Relaxed structures from a DFT study of Bi on P's site at the intrinsic stacking fault on (111) in AlP (F-43m)

They can include metastable forms, forms that only their symmetry keeps from distorting, and reference structures, such as a clean host or a free molecule. Many lattices were held, and may come from another functional. Learned potentials proposed many of the starting structures, and made any amorphous part.

A periodic cell with the fault and a point defect at one site (96 Al, 1 Bi and 95 P atoms), relaxed in r2SCAN:
192
Lattice="11.6084 -6.7021 0 0 13.4042 0 0 0 25.2968" pbc="T T T"
Al 4.069 -0.114 0.075
Al 1.935 3.583 0.076
Al 11.409 6.587 0.076
P 5.812 -3.352 2.364
P 9.673 -3.35 2.363
P 3.905 -0.02 2.423
P 7.744 -0.005 2.364
P 1.935 3.392 2.424
P 5.806 3.352 2.363
P 9.666 3.35 2.365
P 0.003 6.71 2.365
P 3.867 6.71 2.365
P 7.734 6.697 2.365
P 11.574 6.683 2.424
P 1.935 10.052 2.363
Al 11.602 -4.463 3.155
Al 5.831 -1.132 3.195
Al 9.68 -1.114 3.153
Al 3.876 2.238 3.155
Al 7.738 2.228 3.153
Al 11.604 2.239 3.153
Al 1.935 5.617 3.196
Al 5.798 5.588 3.153
Al 9.647 5.57 3.195
Al 3.874 8.941 3.153
Al 7.74 8.93 3.153
Al 1.936 12.28 3.155
P 7.742 -4.47 5.523
P 1.935 -1.117 5.525
P 9.677 -1.118 5.523
P -0.001 2.235 5.525
P 3.87 2.235 5.525
P 7.736 2.232 5.523
P 5.801 5.584 5.523
P 0 8.941 5.523
P 3.87 8.94 5.523
P 5.818 -1.125 5.554
P 1.935 5.602 5.554
P 9.66 5.578 5.554
Al 9.674 -5.585 6.316
Al 3.87 -2.234 6.316
Al 7.752 -2.241 6.324
Al 1.935 1.118 6.31
Al 5.805 1.117 6.316
Al 9.674 1.118 6.308
Al 0 4.469 6.316
Al 3.869 4.469 6.316
Al 7.727 4.461 6.324
Al 1.935 7.834 6.324
Al 5.805 7.82 6.308
Al 0 11.171 6.316
P 9.674 -5.584 8.683
P 3.869 -2.233 8.683
P 7.744 -2.236 8.688
P 1.935 1.118 8.679
P 5.803 1.118 8.683
P 9.674 1.118 8.675
P 0 4.468 8.683
P 3.87 4.467 8.683
P 7.734 4.465 8.688
P 1.935 7.825 8.688
P 5.804 7.819 8.675
P 0.001 11.171 8.683
Al 5.804 -3.352 9.471
Al 9.677 -3.352 9.48
Al 0 0.001 9.474
Al 3.869 0.001 9.474
Al 7.74 0.001 9.471
Al 5.801 3.35 9.48
Al 1.935 3.351 9.474
Al 9.674 3.35 9.471
Al -0.001 6.703 9.471
Al 3.871 6.703 9.471
Al 7.738 6.703 9.471
Al 1.935 10.057 9.48
P 0.001 0.001 11.848
P 3.869 0.001 11.848
P 7.74 0.002 11.845
P 11.607 0 11.845
P 1.935 3.351 11.848
P 9.675 3.35 11.845
P 3.871 6.702 11.845
P 7.738 6.704 11.845
P 5.803 10.052 11.845
P 9.674 -3.351 11.852
P 5.804 3.351 11.852
P 1.935 10.054 11.852
Al 9.673 -5.586 12.638
Al 3.871 -2.234 12.638
Al 7.736 -2.232 12.633
Al 1.935 1.117 12.641
Al 5.805 1.116 12.638
Al 9.674 1.117 12.639
Al 0.001 4.469 12.638
Al 3.869 4.469 12.638
Al 7.742 4.47 12.634
Al 1.935 7.816 12.634
Al 5.804 7.819 12.639
Al -0.001 11.171 12.638
P 9.673 -5.584 15.012
P 3.869 -2.235 15.011
P 7.731 -2.229 15.006
P 1.935 1.118 15.015
P 5.805 1.118 15.011
P 9.674 1.118 15.015
P -0.001 4.469 15.011
P 3.871 4.469 15.011
P 7.747 4.473 15.006
P 1.935 7.811 15.006
P 5.804 7.82 15.015
P 0 11.169 15.011
Al 5.803 -3.35 15.8
Al 9.665 -3.345 15.783
Al 3.871 0 15.796
Al 7.738 0.002 15.8
Al 1.935 3.354 15.796
Al 5.813 3.357 15.783
Al 9.675 3.352 15.8
Al 0 6.701 15.8
Al 3.87 6.701 15.8
Al 7.74 6.704 15.8
Al 11.607 6.701 15.797
Al 1.935 10.044 15.784
P 9.655 -3.339 18.144
P 5.823 3.363 18.145
P 1.935 10.032 18.145
P 5.801 -3.35 18.169
P 0 0.001 18.164
P 3.87 0.001 18.164
P 7.737 0.003 18.169
P 1.935 3.352 18.163
P 9.677 3.352 18.17
P -0.001 6.7 18.169
P 3.871 6.7 18.169
P 7.741 6.705 18.17
Al 11.585 -4.453 18.92
Al 3.894 2.249 18.92
Al 1.935 12.26 18.921
Al 7.737 -4.465 18.957
Al 5.803 -1.116 18.957
Al 9.671 -1.115 18.956
Al 7.742 2.237 18.957
Al 1.935 5.585 18.957
Al 5.808 5.587 18.956
Al 9.675 5.587 18.957
Al 0.001 8.934 18.957
Al 3.869 8.933 18.957
P 7.739 -4.467 21.327
P 11.573 -4.447 21.276
P 5.808 -1.118 21.329
P 9.673 -1.117 21.327
P 7.739 2.235 21.328
P 3.905 2.255 21.276
P 1.935 5.59 21.329
P 5.805 5.586 21.327
P 9.67 5.584 21.329
P 0 8.937 21.327
P 3.869 8.936 21.328
P 1.935 12.247 21.277
Al 1.935 1.118 21.879
Al 3.877 -2.233 22.118
Al 7.743 -2.236 22.123
Al 5.808 1.111 22.118
Al 9.674 1.117 22.115
Al 0.004 4.475 22.118
Al 3.866 4.475 22.118
Al 7.735 4.467 22.123
Al 11.601 4.469 22.119
Al 1.934 7.824 22.123
Al 5.804 7.82 22.115
Al 9.67 7.814 22.118
P 7.747 -2.238 24.494
P 11.577 -2.176 24.495
Bi 1.934 1.119 24.499
P 5.869 1.117 24.494
P 9.674 1.118 24.485
P 11.575 4.413 24.495
P 3.902 4.526 24.494
P 7.731 4.464 24.494
P 1.935 7.829 24.494
P 5.805 7.82 24.485
P 9.609 7.819 24.494
P 3.903 11.115 24.494
Al 9.677 -3.352 25.292
Al 7.776 -0.01 25.288
Al 11.6 0.038 25.288
Al 9.646 3.325 25.288
Al 5.802 3.35 25.292
Al 3.879 6.741 25.288
Al 7.702 6.692 25.288
Al 5.832 10.028 25.287
Al 1.935 10.057 25.292
